Relaxed crystal structures

Tl2Hg3Te4 (C2/c), relaxed in PBE:
{"group": "C2/c", "cell": {"a": 13.281, "b": 7.441, "c": 14.567, "beta": 117.41}, "sites": [["Tl", "8f", 0.1727, 0.0898, 0.0532], ["Hg", "4e", 0, 0.137, 0.25], ["Hg", "8f", 0.0556, 0.377, 0.6476], ["Te", "8f", 0.1002, 0.3577, 0.434], ["Te", "8f", 0.1812, 0.0964, 0.7608]]}

LiInTe2 (I-42d), relaxed in PBE:
{"group": "I-42d", "cell": {"a": 6.525, "c": 12.803}, "sites": [["Li", "4a", 0, 0, 0], ["In", "4b", 0, 0, 0.5], ["Te", "8d", 0.2423, 0.25, 0.125]]}

KLaTe2 (Fd-3m), relaxed in PBE:
{"group": "Fd-3m", "origin": 2, "cell": {"a": 13.602}, "sites": [["K", "16c", 0, 0, 0], ["La", "16d", 0.5, 0.5, 0.5], ["Te", "32e", 0.2608, 0.2608, 0.2608]]}

NaLaTe2 (Fd-3m), relaxed in PBE:
{"group": "Fd-3m", "origin": 2, "cell": {"a": 13.113}, "sites": [["Na", "16c", 0, 0, 0], ["La", "16d", 0.5, 0.5, 0.5], ["Te", "32e", 0.253, 0.253, 0.253]]}

NaYTe2 (Fd-3m), relaxed in PBE:
{"group": "Fd-3m", "origin": 2, "cell": {"a": 12.683}, "sites": [["Na", "16c", 0, 0, 0], ["Y", "16d", 0.5, 0.5, 0.5], ["Te", "32e", 0.2553, 0.2553, 0.2553]]}

NaLuTe2 (Fd-3m), relaxed in PBE:
{"group": "Fd-3m", "origin": 2, "cell": {"a": 12.553}, "sites": [["Na", "16c", 0, 0, 0], ["Lu", "16d", 0.5, 0.5, 0.5], ["Te", "32e", 0.2564, 0.2564, 0.2564]]}

K3TaTe4 (P-421c), relaxed in PBE:
{"group": "P-42_1c", "cell": {"a": 8.605, "c": 8.855}, "sites": [["K", "4d", 0, 0.5, 0.4225], ["K", "2a", 0, 0, 0], ["Ta", "2b", 0, 0, 0.5], ["Te", "8e", 0.2984, 0.3497, 0.17]]}

Rb3TaTe4 (P-421c), relaxed in PBE:
{"group": "P-42_1c", "cell": {"a": 8.891, "c": 9.196}, "sites": [["Rb", "4d", 0, 0.5, 0.414], ["Rb", "2a", 0, 0, 0], ["Ta", "2b", 0, 0, 0.5], ["Te", "8e", 0.3028, 0.3574, 0.1636]]}
